Relaxed structures: Na on ZnTe(001)

The contact is strained to fit the semiconductor's face, in one or more orientations, and the learned potential PET-MAD chose the terminations. DFT then relaxed each cell, with the semiconductor's middle held.

A periodic cell with two interfaces (Na14Te20Zn16), relaxed in r2SCAN:
50
Lattice="4.3237 4.3237 0 -4.3237 4.3237 0 -2.0315 -1.5968 40.346" pbc="T T T"
Zn -2.162 2.162 0.764
Zn -2.162 6.486 0.764
Te -2.162 4.324 2.293
Te 2.162 4.324 2.293
Zn -4.324 4.324 3.822
Zn 0 4.324 3.822
Te 0 2.162 5.35
Te 0 6.486 5.35
Zn -2.193 2.131 6.876
Zn -2.134 6.495 6.877
Te -2.176 4.318 8.437
Te 2.127 4.314 8.503
Na -0.016 2.011 9.289
Zn -0.064 5.269 9.812
Na -2.852 3.291 11.335
Na 2.554 3.456 11.612
Zn -0.217 4.975 12.224
Te -0.176 2.051 12.39
Te -0.289 6.513 14.374
Na -2.891 4.84 14.71
Na -1.79 1.073 14.913
Na -1.637 7 17.227
Te -0.007 1.063 17.503
Na -1.964 3.433 18.935
Na -1.249 0.136 20.195
Te -2.12 2.504 22.022
Na 0.082 4.602 22.776
Na -4.228 4.62 23.214
Na -2.093 2.395 25.031
Na -2.058 6.568 25.701
Te 0.177 4.558 26.342
Te -4.308 4.568 26.392
Na -2.043 2.524 27.858
Na 2.255 3.674 28.496
Zn -3.253 5.009 28.919
Zn -0.831 5.013 28.866
Te -4.15 2.76 30.38
Te 0.053 2.768 30.389
Zn 2.278 2.739 31.902
Zn -2.049 2.711 32.004
Te -2.033 0.544 33.481
Te -2.034 4.908 33.462
Zn 0.13 0.565 34.996
Zn 0.13 4.889 34.996
Te -4.193 2.727 36.524
Te 0.13 2.727 36.524
Zn -2.032 2.727 38.053
Zn 2.292 2.727 38.053
Te -2.032 0.565 39.582
Te -2.032 4.889 39.582

A periodic cell with two interfaces (Na33Te48Zn40), relaxed in r2SCAN:
121
Lattice="4.3237 8.6474 0 -8.6474 4.3237 0 -0.3924 1.8527 37.7983" pbc="T T T"
Zn -2.162 2.162 0.764
Zn -6.486 6.486 0.764
Zn -2.162 6.486 0.764
Zn 2.162 6.486 0.764
Zn -2.162 10.809 0.764
Te -6.486 4.324 2.293
Te -2.162 4.324 2.293
Te -6.486 8.647 2.293
Te -2.162 8.647 2.293
Te 2.162 8.647 2.293
Zn -4.324 4.324 3.822
Zn 0 4.324 3.822
Zn -4.324 8.647 3.822
Zn 0 8.647 3.822
Zn -4.324 12.971 3.822
Te 0 2.162 5.35
Te -4.324 6.486 5.35
Te 0 6.486 5.35
Te -4.324 10.809 5.35
Te 0 10.809 5.35
Zn -2.126 2.183 6.88
Zn -2.227 6.405 6.877
Zn -6.489 6.515 6.947
Zn 2.193 6.491 6.861
Zn -2.155 10.926 6.862
Te -2.09 4.287 8.45
Te -6.504 8.687 8.435
Te -2.171 8.65 8.431
Te -6.553 4.308 8.508
Te 2.237 8.741 8.512
Na 0.051 6.519 8.958
Na -4.39 10.713 9.432
Zn -4.3 3.544 9.71
Zn 0.012 9.672 9.874
Zn -0.639 1.404 10.708
Zn -2.791 7.837 10.926
Na -6.084 7.689 11.187
Na -0.955 4.539 11.448
Zn -3.029 2.326 11.737
Na -2.541 12.532 11.722
Te -4.08 5.464 11.82
Te -0.159 7.635 11.836
Te -3.918 9.72 12.518
Na -0.848 1.284 13.695
Na -0.883 10.155 13.72
Na 2.02 6.648 13.809
Na -2.444 7.159 13.77
Na -2.722 3.932 14.421
Na -5.956 6.352 14.475
Te 0.469 4.295 15.04
Te -3.12 12.467 15.622
Na -4.085 9.37 16.112
Te 1.099 9.403 16.153
Te -3.553 6.222 16.36
Na -0.579 2.07 16.716
Na -0.609 6.976 16.777
Na -4.7 3.255 17.109
Na -6.263 5.664 17.978
Na -5.121 12.161 17.97
Na 0.821 4.735 18.502
Te -4.857 9.364 19.24
Na -3.234 6.591 19.294
Na 1.194 9.808 19.419
Te -0.141 1.987 19.711
Na -2.068 9.815 20.202
Te -4.77 3.903 20.313
Te -0.399 7.094 20.268
Na -6.086 7.147 21.041
Na -1.648 4.148 21.364
Na 2.289 6.231 21.701
Na -3.292 12.955 21.727
Na -0.132 8.937 23.044
Te -6.071 8.131 23.809
Te 3.063 8.379 23.826
Na -3.454 6.385 24.051
Na -3.702 10.174 24.315
Zn 0.934 11.378 24.637
Na 0.144 2.29 24.675
Na 0.906 6.225 24.987
Zn -1.736 8.227 25.583
Zn 0.498 9.134 25.932
Zn -1.794 4.202 26.001
Na -4.88 8.267 26.806
Na -4.8 12.636 26.923
Na -4.871 4.004 26.976
Zn 0.437 4.085 27.007
Te -2.562 10.386 27.625
Te -2.582 6.239 27.725
Te -6.95 6.144 27.832
Te 1.805 10.635 27.83
Te 1.785 6.236 27.942
Zn -0.451 10.432 29.311
Zn -4.702 6.149 29.403
Zn -0.475 6.23 29.367
Zn -4.616 10.429 29.389
Zn -0.399 1.875 29.495
Te -4.73 3.967 30.888
Te -0.401 4.062 30.93
Te -4.704 8.3 30.929
Te -0.404 8.352 30.919
Te -4.709 12.624 30.913
Zn -2.554 4.015 32.448
Zn -6.878 8.338 32.448
Zn -2.554 8.338 32.448
Zn 1.769 8.338 32.448
Zn -2.554 12.662 32.448
Te -6.878 6.176 33.977
Te -2.554 6.176 33.977
Te 1.769 6.176 33.977
Te -2.554 10.5 33.977
Te 1.769 10.5 33.977
Zn -0.392 1.853 35.505
Zn -4.716 6.176 35.505
Zn -0.392 6.176 35.505
Zn -4.716 10.5 35.505
Zn -0.392 10.5 35.505
Te -4.716 4.015 37.034
Te -0.392 4.015 37.034
Te -4.716 8.338 37.034
Te -0.392 8.338 37.034
Te -4.716 12.662 37.034
